Relaxed crystal structures

KAgZrS3 (P21/m), relaxed in r2SCAN+rVV10:
{"group": "P2_1/m", "cell": {"a": 8.119, "b": 3.844, "c": 9.357, "beta": 108.5}, "sites": [["K", "2e", 0.2398, 0.25, 0.2721], ["Ag", "2e", 0.074, 0.25, 0.6065], ["Zr", "2e", 0.6867, 0.25, 0.1558], ["S", "2e", 0.1136, 0.25, 0.8794], ["S", "2e", 0.5393, 0.25, 0.8621], ["S", "2e", 0.7357, 0.25, 0.4365]]}

KAgZrS3 (Cmcm), relaxed in r2SCAN+rVV10:
{"group": "Cmcm", "cell": {"a": 3.824, "b": 14.007, "c": 10.081}, "sites": [["K", "4c", 0, 0.7411, 0.25], ["Ag", "4c", 0, 0.4472, 0.25], ["Zr", "4a", 0, 0, 0], ["S", "4c", 0, 0.0635, 0.25], ["S", "8f", 0, 0.3744, 0.0313]]}

Rb2Ag2HfS4 (C222), relaxed in r2SCAN+rVV10:
{"group": "C222", "cell": {"a": 6.031, "b": 13.319, "c": 6.008}, "sites": [["Rb", "4k", 0.25, 0.25, 0.27], ["Ag", "2a", 0, 0, 0], ["Ag", "2c", 0.5, 0, 0.5], ["Hf", "2b", 0, 0.5, 0], ["S", "8l", 0.2268, 0.3924, 0.7738]]}

Rb2Ag2ZrS4 (C222), relaxed in r2SCAN+rVV10:
{"group": "C222", "cell": {"a": 6.034, "b": 13.345, "c": 6.016}, "sites": [["Rb", "4k", 0.25, 0.25, 0.2696], ["Ag", "2a", 0, 0, 0], ["Ag", "2c", 0.5, 0, 0.5], ["Zr", "2b", 0, 0.5, 0], ["S", "8l", 0.2298, 0.3924, 0.7709]]}

AgHg2AlS4 (I-42m), relaxed in r2SCAN+rVV10:
{"group": "I-42m", "cell": {"a": 5.815, "c": 10.973}, "sites": [["Ag", "2a", 0, 0, 0], ["Hg", "4d", 0, 0.5, 0.25], ["Al", "2b", 0, 0, 0.5], ["S", "8i", 0.229, 0.229, 0.3865]]}

Ag2AlBS4 (I-4), relaxed in r2SCAN+rVV10:
{"group": "I-4", "cell": {"a": 5.569, "c": 9.503}, "sites": [["Ag", "2a", 0, 0, 0], ["Ag", "2c", 0, 0.5, 0.25], ["Al", "2b", 0, 0, 0.5], ["B", "2d", 0, 0.5, 0.75], ["S", "8g", 0.1832, 0.2784, 0.6353]]}

KAgZrS3 (Cmc21), no spin, relaxed in r2SCAN+rVV10:
{"group": "Cmc2_1", "cell": {"a": 3.806, "b": 14.014, "c": 10.257}, "sites": [["K", "4a", 0, 0.7437, 0.25], ["Ag", "4a", 0, 0.4491, 0.2536], ["Zr", "4a", 0, 0.0078, 0.0223], ["S", "4a", 0, 0.0675, 0.2494], ["S", "4a", 0, 0.3805, 0.0338], ["S", "4a", 0, 0.3712, 0.4655]]}
